Relaxed structures: F-43m ZnSe(110) on Pm-3m SrTiO3(110)

1 cell of ZnSe(110) on 1 of SrTiO3(110), with [1-10] along [001]; the film is strained by −2.2% and −2.2% in the plane and +1.8% along its normal. The learned potential PET-MAD placed the film on the substrate, for up to three pairs of terminations. DFT then relaxed up to 6 Å on each side of the interface, with the rest of the substrate held and the rest of the film rigid, and the same atoms of each slab alone.

The interface (21 O, 10 Se, 7 Sr, 7 Ti and 10 Zn atoms), relaxed in r2SCAN+rVV10:
55
Lattice="3.902 0 0 0 5.5182 0 0 0 53.76" pbc="T T F"
O 1.954 4.438 7.435
O 0.002 2.602 8.341
Sr 0.001 0.075 8.517
Ti 1.952 3.034 8.464
O 1.952 1.203 9.754
O 1.95 3.964 10.014
Ti 1.953 0.065 11.241
O 0 5.502 11.249
Sr 0.001 2.793 11.288
O 1.951 1.38 12.634
O 1.951 4.139 12.634
Sr 0 0 14.014
O 0 2.759 14.014
Ti 1.951 2.759 14.014
O 1.951 1.38 15.393
O 1.951 4.139 15.393
O 0 0 16.773
Ti 1.951 0 16.773
Sr 0 2.759 16.773
O 1.951 1.38 18.152
O 1.951 4.139 18.152
Sr 0 0 19.532
O 0 2.759 19.532
Ti 1.951 2.759 19.532
O 1.951 4.179 20.831
O 1.951 1.427 21.009
Sr 3.901 2.775 22.188
Ti 1.952 0.009 22.323
O 0 5.492 22.268
O 1.951 3.86 23.428
O 1.953 0.966 23.955
O 0.002 2.599 24.788
Ti 1.944 2.77 24.863
Sr 0.001 5.359 25.221
O 1.957 4.009 26.197
Se 0.026 1.559 27.806
Zn 1.977 3.027 27.947
Zn 0.03 0.326 29.879
Se 1.981 4.406 29.911
Se 0.03 1.631 31.932
Zn 1.981 3.051 31.934
Zn 0.032 0.29 33.963
Se 1.983 4.391 33.963
Se 0.032 1.632 35.993
Zn 1.982 3.049 35.993
Zn 0.032 0.29 38.024
Se 1.983 4.391 38.024
Se 0.032 1.632 40.054
Zn 1.982 3.049 40.054
Zn 0.033 0.277 42.052
Se 1.983 4.368 42.106
Se 0.031 1.637 44.075
Zn 1.984 3.071 44.205
Zn 0.028 5.397 45.669
Se 1.98 4.25 46.325

The strained slab of F-43m ZnSe(110) alone (10 Se and 10 Zn atoms), relaxed in r2SCAN+rVV10:
20
Lattice="3.902 0 0 0 5.5182 0 0 0 32" pbc="T T F"
Se 0.034 1.483 6.683
Zn 1.983 2.63 7.339
Zn 0.037 0.304 8.803
Se 1.987 4.388 8.933
Se 0.037 1.601 10.903
Zn 1.989 3.027 10.955
Zn 0.036 0.282 12.954
Se 1.987 4.383 12.954
Se 0.036 1.624 14.985
Zn 1.987 3.041 14.985
Zn 0.036 0.282 17.015
Se 1.987 4.383 17.015
Se 0.036 1.624 19.046
Zn 1.987 3.041 19.046
Zn 0.038 0.269 21.044
Se 1.988 4.36 21.097
Se 0.036 1.629 23.067
Zn 1.989 3.063 23.196
Zn 0.033 5.389 24.661
Se 1.985 4.242 25.317
